Relaxed structures from a DFT study of these cases:
- an O vacancy with added NH near the interface of amorphous Al2O3 on amorphous InGaZnO4
- an O vacancy near the interface of amorphous Al2O3 on amorphous InGaZnO4

They can include metastable forms and reference structures, such as a clean host or a free molecule. Learned potentials proposed many of the starting structures, and made any amorphous part.

A periodic cell (Al52Ga20HIn20NO157Zn20, charge +2), relaxed in r2SCAN:
271
Lattice="11 0 0 0 11 0 0 0 25.6374" pbc="T T T"
O 7.575 9.502 0.227
O 0.289 9.946 0.245
Ga 8.315 3.777 0.3
In 2.591 3.978 0.487
O 5.703 7.204 0.64
Zn 6.981 0.281 0.71
Zn 3.561 0.576 0.692
In 9.419 9.127 1.031
Ga 5.705 5.323 1.052
O 8.989 5.357 1.073
In 3.59 7.54 1.076
O 5.856 3.263 1.165
In 10.965 6.177 1.176
O 1.41 7.752 1.152
O 3.853 5.403 1.353
O 9.099 2.694 1.603
Zn 0.001 2.937 1.63
O 3.334 9.862 1.618
O 0.425 1.01 1.742
O 3.092 2.241 1.657
Zn 1.46 9.681 1.847
O 0.935 4.507 2.203
O 5.814 0.329 2.376
O 8.756 10.674 2.417
O 9.625 7.596 2.526
Ga 5.759 2.167 2.563
O 6.397 5.609 2.843
Zn 8.439 5.87 2.901
Ga 10.329 0.368 3.047
O 4.288 7.753 3.085
Ga 2.815 2.083 3.446
Zn 8.832 2.949 3.482
O 0.358 9.791 3.486
In 4.248 9.943 3.503
O 1.001 6.766 3.726
O 7.131 2.174 3.811
O 4.567 2.757 3.882
Zn 4.926 4.776 3.888
Ga 1.308 4.926 3.987
Ga 10.697 8.048 3.968
In 7.332 10.99 4.091
O 2.909 0.443 4.218
O 9.352 4.616 4.236
Zn 2.829 7.185 4.225
In 6.021 7.389 4.248
O 1.637 3.066 4.42
O 10.096 1.541 4.456
O 5.984 9.461 4.521
O 3.175 5.265 4.579
O 7.919 6.983 4.945
Zn 1.563 10.262 4.999
O 2.905 8.893 5.094
O 8.732 10.113 5.405
Ga 5.705 2.526 5.459
O 6.117 4.345 5.479
Zn 0.125 3.034 5.687
O 10.634 8.218 5.781
O 6.62 1.03 5.95
O 0.827 4.974 5.923
In 8.231 5.084 5.888
O 5.059 6.903 6.095
In 9.755 0.593 6.38
In 2.786 4.144 6.398
In 8.621 8.302 6.526
O 4.146 2.435 6.599
Zn 0.235 6.601 6.716
O 0.81 10.841 6.711
In 3.852 8.353 6.871
Zn 2.721 1.019 7.041
O 9.765 2.65 7.054
O 4.125 10.464 7.245
O 1.51 2.639 7.261
Zn 5.614 5.436 7.276
O 9.333 6.375 7.355
O 1.721 7.742 7.574
In 6.31 10.862 7.588
O 7.388 4.449 7.7
O 7.042 8.886 7.771
Ga 0.804 9.354 7.831
O 8.412 0.463 8.041
O 3.99 4.595 8.1
In 8.029 2.575 8.351
Ga 4.389 2.744 8.554
O 10.119 9.111 8.614
O 6.055 1.913 8.678
In 0.184 3.071 8.834
Zn 8.365 5.628 8.944
O 4.176 8.373 8.986
O 3.299 1.209 9.083
Ga 3.848 10.281 9.139
O 5.997 6.161 9.193
O 1.939 9.83 9.307
Zn 2.264 7.718 9.527
O 9.3 3.871 9.601
In 6.285 8.217 9.604
O 10.922 1.184 9.685
O 5.664 10.401 9.748
In 9.357 10.88 9.801
Zn 1.651 0.576 10.127
Ga 10.001 7.949 10.121
Ga 4.688 5.317 10.175
O 8.323 7.148 10.208
O 1.462 3.889 10.27
O 0.524 7.006 10.348
O 4.475 3.463 10.376
Zn 6.099 1.194 10.537
O 8.062 1.389 10.585
O 3.222 6.457 10.672
Ga 2.872 3.058 11.251
O 9.812 9.445 11.293
In 8.743 3.082 11.494
In 1.417 5.564 11.601
O 2.349 1.371 11.724
O 5.449 5.921 11.897
Zn 7.461 6.4 11.925
Ga 4.276 7.514 11.923
O 5.92 8.501 11.941
O 3.372 9.312 11.864
H 9.957 0.866 12.207
O 5.222 1.206 12.225
Zn 4.961 10.322 12.418
O 8.185 4.729 12.483
O 10.474 2.771 12.581
O 2.84 4.306 12.581
N 10.435 1.35 12.964
Ga 9.818 8.851 13.05
Ga 1.339 1.141 13.208
O 8.29 7.768 13.188
O 0.553 8.078 13.322
Zn 4.425 4.946 13.403
O 0.305 5.364 13.405
O 3.312 7.219 13.444
Ga 2.3 8.953 13.358
O 7.797 2.183 13.613
Ga 5.938 2.026 13.67
Ga 6.694 8.452 13.784
O 5.909 3.838 13.974
O 1.561 10.564 13.998
Al 7.766 4.064 14.083
O 6.232 10.197 14.072
Al 0.032 3.8 14.176
O 1.244 2.527 14.332
Al 0.551 6.725 14.511
O 9.579 9.945 14.494
In 9.272 1.098 14.866
O 9.394 3.66 14.919
O 7.502 5.558 15.064
O 3.152 9.101 15.105
O 5.781 7.587 15.222
Al 3.657 7.404 15.315
O 5.358 1.462 15.374
O 4.186 5.646 15.368
O 1.948 6.615 15.53
O 10.182 7.142 15.513
Al 6.169 10.917 15.686
Al 2.026 10.303 15.77
O 3.126 3.364 15.901
Al 5.879 5.685 15.867
Al 9.893 8.919 15.928
O 0.662 4.223 15.993
Al 1.48 2.474 16.126
Al 2.486 4.993 16.081
Al 8.63 6.465 16.124
O 7.829 0.281 16.219
O 2.288 0.93 16.31
O 8.258 8.269 16.347
O 0.474 9.581 16.41
O 10.598 1.843 16.467
Al 4.649 2.74 16.463
Al 9.833 3.518 16.728
O 5.802 4.085 16.805
O 5.532 9.717 16.798
Al 6.59 8.242 16.94
O 8.954 5.088 17.222
O 8.112 2.733 17.271
O 3.933 7.586 17.281
O 6.742 6.416 17.355
Al 7.329 4.243 17.668
O 2.733 10.073 17.659
Al 7.92 1.081 17.815
O 2.491 5.194 17.841
O 4.328 1.881 17.948
Al 4.204 9.229 17.859
O 1.575 2.559 18.061
Al 0.967 9.528 18.143
Al 2.658 1.001 18.168
Al 2.753 6.826 18.39
O 10.353 3.472 18.523
O 1.393 7.889 18.583
O 6.5 0.482 18.66
Al 10.925 1.75 18.672
Al 1.183 4.272 18.703
O 6.796 8.499 18.717
O 10.239 9.065 18.688
O 0.927 0.188 18.833
O 9.365 0.764 18.761
O 0.138 5.705 18.942
Al 7.237 6.782 19.163
Al 9.48 5.013 19.262
O 8.968 6.799 19.344
Al 10.717 7.402 19.331
O 7.5 4.698 19.356
Al 5.131 1.461 19.503
O 4.57 9.289 19.634
Al 9.491 10.277 19.716
Al 6.399 9.934 19.825
O 3.358 0.819 19.897
O 3.49 6.699 19.982
O 5.973 6.361 20.334
O 1.925 4.217 20.375
O 0.489 1.908 20.455
O 6.005 2.765 20.464
O 8.001 10.18 20.553
Al 1.003 0.19 20.744
Al 6.172 4.595 20.797
Al 4.875 7.728 20.771
O 2.057 9.726 20.849
O 5.581 0.308 20.901
O 9.795 4.681 20.986
Al 3.765 10.398 20.986
Al 2.98 5.452 21.108
O 0.116 7.447 21.055
O 10.458 10.401 21.129
Al 1.329 2.978 21.512
O 6.238 8.741 21.465
O 4.418 4.555 21.651
Al 6.617 1.629 21.835
Al 1.668 8.164 21.803
Al 0.088 5.759 21.864
O 3.641 8.288 22.005
O 1.866 6.283 22.192
Al 7.605 9.602 22.175
O 8.275 2.331 22.263
O 7.201 4.852 22.306
Al 8.868 4.173 22.411
O 2.732 2.445 22.511
O 1.033 0.479 22.553
O 0.499 3.989 22.662
O 3.885 10.921 22.785
Al 4.174 3.358 22.929
Al 10.628 10.256 22.905
O 7.006 0.097 23.034
O 9.085 9.081 23.02
O 5.628 2.373 23.143
O 9.819 5.923 23.14
Al 2.501 0.855 23.328
O 0.789 8.872 23.295
O 5.041 6.463 23.566
Al 4.164 7.935 23.638
Al 6.593 5.778 23.698
Al 9.305 7.461 23.782
Al 5.366 10.849 23.773
Al 8.716 1.722 23.886
O 10.021 0.549 24.206
O 9.331 3.541 24.206
O 7.597 7.179 24.194
Al 0.111 3.977 24.345
O 5.379 9.138 24.256
O 4.087 3.499 24.692
O 2.849 8.067 24.774
O 2.165 0.561 24.988
Al 5.733 2.654 25.028
Al 1.065 8.418 25.028
O 6.713 4.631 25.088
O 7.519 1.969 25.196
O 1.015 5.186 25.233
O 10.291 7.685 25.246
Al 6.577 8.238 25.201
O 5.215 0.827 25.263
O 0.609 2.617 25.352
Al 0.46 0.782 25.509

A periodic cell (Al52Ga20HIn20NO157Zn20, charge +2), relaxed in r2SCAN:
271
Lattice="11 0 0 0 11 0 0 0 25.6374" pbc="T T T"
O 7.578 9.481 0.231
O 0.284 9.916 0.248
Ga 8.298 3.757 0.296
In 2.584 3.953 0.502
Zn 6.951 0.248 0.699
Zn 3.554 0.542 0.691
O 5.711 7.186 0.675
Ga 5.696 5.298 1.086
O 8.976 5.324 1.107
In 3.582 7.514 1.09
In 9.415 9.092 1.054
O 5.852 3.234 1.181
In 10.961 6.147 1.183
O 1.398 7.723 1.15
O 3.844 5.386 1.342
O 9.104 2.71 1.621
Zn 0.017 2.894 1.646
O 3.346 9.819 1.614
O 0.409 0.971 1.744
O 3.086 2.205 1.657
Zn 1.468 9.645 1.852
O 0.935 4.48 2.199
O 5.829 0.297 2.375
O 8.784 10.628 2.445
O 9.636 7.55 2.546
Ga 5.792 2.132 2.583
O 6.393 5.555 2.882
Zn 8.444 5.829 2.96
Ga 10.361 0.307 3.083
O 4.288 7.7 3.106
Ga 2.838 2.032 3.451
Zn 8.853 2.89 3.518
O 0.391 9.737 3.506
In 4.267 9.886 3.507
O 1.031 6.722 3.733
O 7.154 2.121 3.839
O 4.59 2.705 3.902
Zn 4.966 4.71 3.969
Ga 1.332 4.88 3.991
Ga 10.719 7.995 3.987
In 7.357 10.925 4.111
O 2.915 0.376 4.194
O 9.358 4.565 4.259
Zn 2.852 7.133 4.27
In 6.023 7.324 4.297
O 1.634 3.018 4.383
O 10.108 1.488 4.474
O 6.018 9.386 4.481
O 3.198 5.207 4.595
O 7.922 6.898 5.003
Zn 1.594 10.204 5.039
O 2.94 8.838 5.142
O 8.759 10.061 5.441
Ga 5.711 2.436 5.498
O 6.156 4.256 5.558
Zn 0.133 2.965 5.674
O 10.639 8.14 5.796
O 6.554 0.889 5.924
O 0.846 4.917 5.927
In 8.29 5 5.963
O 5.063 6.836 6.148
In 9.756 0.559 6.43
In 2.792 4.074 6.413
O 4.147 2.36 6.61
In 8.637 8.248 6.571
Zn 0.271 6.544 6.745
O 0.804 10.764 6.731
In 3.853 8.286 6.945
O 9.725 2.64 7.03
Zn 2.738 0.941 7.09
O 1.503 2.535 7.194
Zn 5.659 5.386 7.349
O 4.12 10.392 7.317
O 9.384 6.311 7.397
O 1.721 7.688 7.625
In 6.317 10.817 7.644
O 7.426 4.435 7.796
O 7.042 8.825 7.811
Ga 0.797 9.304 7.883
O 8.408 0.424 8.069
O 4.006 4.532 8.082
In 8.078 2.546 8.499
Ga 4.41 2.701 8.56
O 10.104 9.06 8.649
O 6.076 1.866 8.655
In 0.231 3.037 8.795
Zn 8.523 5.524 9.027
O 3.313 1.169 9.118
O 4.166 8.316 9.066
O 5.928 6.12 9.241
Ga 3.851 10.223 9.226
O 1.928 9.771 9.35
O 10.921 1.124 9.585
O 9.416 3.805 9.65
Zn 2.229 7.633 9.594
In 6.296 8.159 9.659
O 5.678 10.377 9.804
In 9.34 10.858 9.853
O 1.662 3.878 10.042
Zn 1.629 0.529 10.123
Ga 4.644 5.274 10.24
O 8.309 7.064 10.237
Ga 9.973 7.905 10.162
O 4.543 3.409 10.378
O 0.479 6.935 10.392
Zn 6.127 1.235 10.553
O 8.085 1.447 10.567
O 3.17 6.391 10.748
Ga 2.899 2.992 11.177
O 9.734 9.389 11.328
In 1.224 5.345 11.598
O 2.245 1.379 11.705
In 9.182 2.846 11.688
O 3.394 9.338 11.816
Ga 4.226 7.494 11.949
O 5.418 5.889 11.957
Zn 7.497 6.25 11.95
O 5.906 8.45 11.951
O 5.23 1.202 12.226
O 10.892 3.773 12.298
H 9.855 0.269 12.412
O 8.101 4.51 12.385
Zn 5.012 10.307 12.386
O 2.854 4.224 12.53
N 10.181 1.146 12.811
Ga 1.058 1.239 13.082
Ga 9.788 8.833 13.114
O 8.29 7.687 13.214
Ga 2.319 9.094 13.327
Zn 4.37 4.907 13.406
O 0.566 8.257 13.407
O 3.289 7.326 13.499
Ga 5.912 2.03 13.68
O 0.663 5.606 13.652
O 7.758 2.179 13.785
Ga 6.695 8.418 13.771
O 1.588 10.722 13.939
O 5.866 3.845 13.997
Al 0.084 4.014 14.11
Al 7.758 4.043 14.061
O 6.26 10.174 14.058
O 1.075 2.553 14.313
O 9.484 9.916 14.556
Al 0.677 6.984 14.658
In 9.293 1.086 14.839
O 9.447 3.793 14.845
O 7.479 5.563 15.036
O 3.158 9.212 15.101
O 5.751 7.594 15.224
O 4.145 5.683 15.339
Al 3.687 7.496 15.328
O 5.319 1.442 15.37
O 10.214 7.229 15.585
Al 2 10.411 15.695
Al 6.191 10.921 15.664
Al 5.845 5.679 15.832
O 2.004 6.782 15.751
O 3.089 3.401 15.851
Al 8.652 6.483 16.049
Al 9.841 8.975 16.036
Al 1.431 2.522 16.092
O 0.676 4.274 16.062
Al 2.476 5.052 16.088
O 7.835 0.298 16.231
O 2.264 0.998 16.313
Al 4.612 2.749 16.423
O 8.204 8.243 16.354
O 0.476 9.656 16.37
O 10.564 1.884 16.457
Al 9.833 3.577 16.675
O 5.768 4.088 16.773
O 5.545 9.745 16.796
Al 6.533 8.217 16.941
O 8.098 2.797 17.239
O 8.949 5.144 17.2
O 3.986 7.653 17.301
O 6.674 6.385 17.367
Al 7.299 4.312 17.629
O 2.736 10.143 17.671
Al 7.906 1.144 17.791
O 4.309 1.926 17.936
O 2.522 5.212 17.861
Al 4.208 9.304 17.856
O 1.552 2.583 18.066
Al 0.983 9.579 18.09
Al 2.645 1.051 18.154
Al 2.752 6.876 18.341
O 10.334 3.514 18.504
O 1.381 7.94 18.566
O 10.2 9.094 18.582
O 6.494 0.529 18.657
Al 10.903 1.789 18.661
Al 1.177 4.297 18.664
O 6.765 8.499 18.72
O 0.894 0.207 18.834
O 9.342 0.81 18.757
O 0.133 5.739 18.934
Al 9.461 5.033 19.235
Al 7.215 6.784 19.154
O 7.487 4.735 19.338
O 8.959 6.829 19.348
Al 10.704 7.441 19.276
Al 5.127 1.512 19.482
O 4.563 9.343 19.639
Al 9.485 10.302 19.672
Al 6.394 9.965 19.804
O 3.344 0.885 19.894
O 3.47 6.739 19.955
O 1.894 4.237 20.36
O 5.959 6.384 20.352
O 0.459 1.917 20.458
O 5.996 2.801 20.463
O 8.001 10.184 20.53
Al 0.993 0.198 20.728
Al 6.161 4.62 20.797
Al 4.857 7.762 20.753
O 5.574 0.35 20.89
O 2.085 9.757 20.859
O 9.775 4.696 20.964
O 0.128 7.465 21.013
Al 3.776 10.478 20.96
Al 2.969 5.47 21.062
O 10.464 10.359 21.092
Al 1.316 2.991 21.497
O 6.212 8.776 21.468
O 4.39 4.575 21.65
Al 6.601 1.654 21.83
Al 0.061 5.755 21.843
Al 1.692 8.191 21.796
O 3.625 8.234 22.024
O 1.828 6.289 22.147
Al 7.598 9.615 22.156
O 8.268 2.335 22.259
O 7.191 4.854 22.31
Al 8.861 4.174 22.404
O 1.013 0.473 22.543
O 2.71 2.451 22.512
O 0.467 3.989 22.652
O 3.88 10.927 22.774
Al 4.155 3.37 22.932
Al 10.617 10.245 22.884
O 6.998 0.104 23.028
O 9.073 9.075 23.001
O 5.62 2.395 23.143
O 9.794 5.943 23.104
Al 2.484 0.851 23.322
O 0.777 8.858 23.285
O 5.03 6.434 23.626
Al 6.588 5.76 23.719
Al 4.157 7.909 23.654
Al 9.285 7.463 23.78
Al 5.359 10.829 23.764
Al 8.702 1.706 23.879
O 10.007 0.529 24.195
O 9.322 3.54 24.207
O 7.587 7.165 24.208
Al 0.108 3.939 24.345
O 5.369 9.121 24.267
O 4.07 3.481 24.699
O 2.834 8.043 24.779
O 2.156 0.533 24.981
Al 5.718 2.642 25.034
Al 1.053 8.396 25.027
O 6.705 4.611 25.106
O 7.516 1.957 25.202
O 1.002 5.155 25.229
O 10.276 7.662 25.245
Al 6.566 8.22 25.218
O 5.208 0.811 25.253
O 0.593 2.579 25.352
Al 0.45 0.747 25.508

A periodic cell (Al52Ga20HIn20NO157Zn20, charge +2), relaxed in r2SCAN:
271
Lattice="11 0 0 0 11 0 0 0 25.6374" pbc="T T T"
Ga 8.336 3.725 0.246
O 7.575 9.471 0.231
O 0.293 9.914 0.263
In 2.608 3.954 0.477
Zn 6.96 0.244 0.692
Zn 3.556 0.539 0.685
O 5.721 7.168 0.66
O 9.016 5.314 0.991
In 9.416 9.094 1.036
Ga 5.723 5.286 1.05
In 10.982 6.144 1.136
In 3.601 7.504 1.088
O 1.414 7.717 1.15
O 5.855 3.229 1.174
O 3.876 5.353 1.404
O 3.049 2.211 1.627
O 9.121 2.648 1.55
Zn 0.024 2.895 1.607
O 3.35 9.814 1.61
O 0.433 0.971 1.754
Zn 1.473 9.641 1.862
O 0.918 4.482 2.192
O 5.832 0.293 2.378
O 8.775 10.619 2.446
O 9.569 7.536 2.533
Ga 5.797 2.129 2.575
Zn 8.443 5.791 2.786
O 6.417 5.568 2.874
Ga 10.352 0.31 3.066
O 4.292 7.697 3.1
Ga 2.764 2.043 3.414
Zn 8.879 2.84 3.423
O 0.357 9.724 3.501
In 4.268 9.895 3.496
O 1.002 6.751 3.703
O 7.16 2.141 3.825
O 4.532 2.691 3.842
Zn 4.841 4.718 3.802
Ga 1.28 4.91 3.97
Ga 10.666 7.985 3.959
O 2.883 0.388 4.142
In 7.339 10.951 4.105
O 9.302 4.571 4.151
Zn 2.823 7.162 4.245
In 6.016 7.316 4.295
O 1.607 3.042 4.417
O 10.105 1.493 4.466
O 6.023 9.381 4.48
O 3.134 5.232 4.559
Zn 1.573 10.232 5.001
O 2.916 8.873 5.098
O 7.835 6.85 5.208
Ga 5.531 2.428 5.478
O 5.957 4.247 5.476
O 8.715 10.111 5.47
Zn 0.083 3.026 5.691
In 8.01 4.806 5.694
O 10.52 8.096 5.76
O 6.452 0.929 5.9
O 0.764 4.989 5.9
O 4.971 6.873 6.108
In 9.732 0.606 6.438
In 2.721 4.139 6.383
O 4.004 2.39 6.596
In 8.58 8.291 6.581
O 0.818 10.849 6.7
Zn 0.259 6.61 6.759
In 3.834 8.367 6.903
O 9.633 2.704 6.983
Zn 2.599 1.025 7.104
O 1.402 2.692 7.281
Zn 5.551 5.446 7.3
O 4.063 10.457 7.291
O 7.399 4.497 7.622
O 1.685 7.826 7.607
In 6.275 10.862 7.629
O 6.998 8.87 7.813
O 9.577 6.631 7.919
Ga 0.816 9.456 7.931
O 8.359 0.475 8.062
O 3.925 4.587 8.061
In 7.979 2.582 8.398
O 5.983 1.969 8.638
Ga 4.302 2.772 8.561
O 10.12 9.249 8.682
In 0.094 3.166 8.854
O 4.161 8.371 9.026
O 3.245 1.237 9.086
Zn 8.145 5.563 9.055
O 5.98 6.109 9.221
Ga 3.811 10.294 9.187
O 10.91 1.174 9.436
O 1.918 9.875 9.412
Ga 9.937 7.551 9.528
Zn 2.261 7.724 9.555
O 9.194 3.84 9.665
In 6.263 8.215 9.665
O 5.617 10.442 9.761
In 9.344 10.951 9.889
Zn 1.594 0.691 10.133
O 1.414 3.955 10.27
Ga 4.679 5.322 10.28
O 8.242 7.201 10.252
O 4.404 3.481 10.388
O 0.489 7.119 10.386
Zn 5.993 1.257 10.528
O 7.952 1.386 10.528
O 3.201 6.475 10.715
H 10.942 9.3 11.131
Ga 2.796 3.099 11.295
O 10.055 9.575 11.417
In 8.769 2.896 11.636
In 1.349 5.612 11.626
O 2.277 1.414 11.741
O 5.446 5.958 11.94
O 5.908 8.538 11.938
O 3.368 9.336 11.88
Zn 7.517 6.38 11.972
Ga 4.265 7.551 11.953
O 5.165 1.259 12.238
O 8.153 4.673 12.449
Zn 4.939 10.369 12.45
O 10.58 2.955 12.571
O 2.803 4.368 12.595
N 10.302 1.41 12.778
Ga 9.851 8.826 13.14
Ga 1.138 1.149 13.163
O 8.291 7.818 13.168
Zn 4.377 4.996 13.445
O 0.586 8.087 13.351
Ga 2.311 8.997 13.388
O 0.309 5.418 13.454
O 3.323 7.252 13.481
O 7.734 2.23 13.61
Ga 5.88 2.093 13.677
Ga 6.689 8.481 13.78
O 5.875 3.903 14.019
O 1.558 10.606 13.988
Al 7.761 4.092 14.082
O 6.225 10.224 14.06
Al 0.044 3.817 14.173
O 1.227 2.51 14.348
O 9.583 9.944 14.542
Al 0.57 6.755 14.569
In 9.318 1.129 14.76
O 9.392 3.666 14.923
O 7.522 5.596 15.053
O 3.167 9.147 15.119
O 5.788 7.61 15.218
Al 3.669 7.443 15.343
O 5.35 1.484 15.374
O 4.185 5.681 15.398
O 10.188 7.185 15.547
O 1.964 6.659 15.583
Al 6.192 10.951 15.674
Al 2.029 10.354 15.754
O 3.131 3.391 15.896
Al 5.891 5.686 15.851
O 0.676 4.251 15.998
Al 9.895 8.96 16.003
Al 1.483 2.489 16.121
Al 2.489 5.015 16.098
Al 8.634 6.492 16.143
O 7.853 0.334 16.175
O 2.313 0.959 16.326
O 8.255 8.292 16.37
O 0.505 9.607 16.412
O 10.615 1.859 16.502
Al 4.651 2.763 16.462
Al 9.832 3.522 16.727
O 5.812 4.1 16.805
O 5.553 9.748 16.793
Al 6.582 8.253 16.939
O 8.961 5.105 17.227
O 8.12 2.757 17.292
O 6.749 6.424 17.349
O 3.958 7.621 17.294
Al 7.333 4.262 17.673
O 2.755 10.103 17.676
Al 7.94 1.094 17.786
O 2.509 5.211 17.857
Al 4.227 9.266 17.862
O 4.345 1.907 17.95
O 1.593 2.578 18.069
Al 1 9.546 18.136
Al 2.675 1.027 18.17
Al 2.77 6.847 18.39
O 10.365 3.491 18.526
Al 10.931 1.759 18.636
O 1.41 7.91 18.596
O 10.244 9.072 18.644
O 6.523 0.493 18.653
Al 1.191 4.283 18.7
O 6.783 8.502 18.721
O 0.935 0.196 18.835
O 9.372 0.766 18.751
O 0.151 5.723 18.942
Al 7.242 6.788 19.163
Al 9.492 5.028 19.25
O 8.976 6.816 19.341
Al 10.729 7.417 19.325
O 7.5 4.724 19.359
Al 5.154 1.48 19.491
O 4.58 9.312 19.644
Al 9.503 10.279 19.695
Al 6.412 9.949 19.818
O 3.38 0.846 19.898
O 3.504 6.709 19.982
O 0.489 1.908 20.447
O 1.936 4.221 20.373
O 5.986 6.377 20.352
O 6.013 2.782 20.461
O 8.017 10.166 20.544
Al 1.002 0.194 20.736
Al 6.182 4.607 20.796
Al 4.881 7.743 20.77
O 5.605 0.326 20.898
O 2.077 9.739 20.857
O 9.798 4.69 20.976
Al 3.777 10.428 20.972
Al 2.989 5.457 21.103
O 0.125 7.456 21.053
O 10.469 10.379 21.114
Al 1.341 2.973 21.496
O 6.235 8.758 21.481
O 4.425 4.561 21.657
Al 6.622 1.638 21.82
Al 1.684 8.162 21.798
Al 0.093 5.758 21.854
O 3.644 8.26 22.017
O 8.283 2.312 22.24
O 1.868 6.277 22.187
Al 7.623 9.597 22.167
O 7.214 4.836 22.308
Al 8.883 4.151 22.395
O 1.028 0.475 22.549
O 2.736 2.436 22.513
O 0.5 3.974 22.646
O 3.897 10.916 22.777
Al 4.181 3.35 22.922
Al 10.638 10.235 22.891
O 7.033 0.093 23.043
O 9.095 9.059 23.013
O 5.634 2.362 23.139
O 9.833 5.909 23.141
Al 2.502 0.839 23.321
O 0.806 8.865 23.298
O 5.055 6.446 23.609
Al 4.169 7.914 23.645
Al 6.606 5.754 23.702
Al 9.311 7.441 23.778
Al 5.379 10.83 23.762
Al 8.7 1.663 23.855
O 10.017 0.507 24.202
O 9.341 3.501 24.179
O 7.608 7.153 24.203
Al 0.122 3.934 24.326
O 5.381 9.123 24.266
O 4.099 3.49 24.689
O 2.858 8.035 24.788
O 2.165 0.515 24.979
Al 5.736 2.634 25.024
Al 1.077 8.405 25.028
O 6.717 4.595 25.088
O 7.518 1.943 25.179
O 1.04 5.139 25.215
O 10.299 7.666 25.244
Al 6.575 8.207 25.201
O 5.214 0.806 25.258
O 0.61 2.571 25.336
Al 0.46 0.743 25.504
